Relaxed point defects in ThPt5Si (P4/mmm)

Each is one defect in a periodic cell, named by the atoms that it adds and removes. Nearby atoms may have rearranged, and its site needn't be the most stable one. Unless it was free, the lattice is the bulk crystal's, which may come from another functional.

One Pt vacancy (Pt39Si8Th8), relaxed in r2SCAN:
55
Lattice="0 -8.2097 7.224 -8.2097 0 7.224 -16.4194 -16.4194 14.4479" pbc="T T T"
Si -2.052 -2.052 3.612
Pt -2.036 -4.107 5.044
Pt -4.107 -2.036 5.044
Pt -6.157 -6.157 7.224
Pt -8.208 -10.279 9.404
Pt -4.107 -10.279 9.404
Pt -10.279 -8.208 9.404
Pt -6.157 -8.21 9.39
Pt -8.21 -6.157 9.39
Pt -10.279 -4.107 9.404
Si -10.262 -10.262 10.836
Si -6.157 -10.262 10.836
Si -10.262 -6.157 10.836
Si -6.157 -6.157 10.831
Pt -6.157 -8.199 12.246
Pt -8.199 -6.157 12.246
Pt -10.279 -12.316 12.268
Pt -6.157 -12.314 12.282
Pt -12.316 -10.279 12.268
Pt -8.208 -10.246 12.268
Pt -10.246 -8.208 12.268
Pt -12.314 -6.157 12.282
Th -16.355 -16.355 14.448
Th -12.379 -16.355 14.448
Pt -10.28 -14.367 14.448
Th -16.355 -12.379 14.448
Th -12.379 -12.379 14.448
Th -8.223 -12.302 14.448
Pt -14.367 -10.28 14.448
Pt -10.262 -10.262 14.448
Th -12.302 -8.223 14.448
Pt -16.418 -18.455 16.628
Pt -12.316 -18.455 16.628
Pt -18.455 -16.418 16.628
Pt -18.455 -12.316 16.628
Pt -14.367 -16.409 16.65
Pt -16.409 -14.367 16.65
Pt -12.325 -14.367 16.65
Pt -14.367 -12.325 16.65
Si -14.367 -18.472 18.06
Si -18.472 -14.367 18.06
Si -14.367 -14.367 18.065
Pt -14.367 -20.535 19.47
Pt -16.418 -18.488 19.492
Pt -18.488 -16.418 19.492
Pt -14.367 -16.42 19.506
Pt -20.535 -14.367 19.47
Pt -16.42 -14.367 19.506
Pt -18.454 -22.577 21.672
Th -20.511 -20.511 21.672
Pt -22.577 -18.454 21.672
Pt -18.472 -18.472 21.672
Th -16.432 -16.432 21.672
Pt -20.524 -22.577 23.837
Pt -22.577 -20.524 23.837
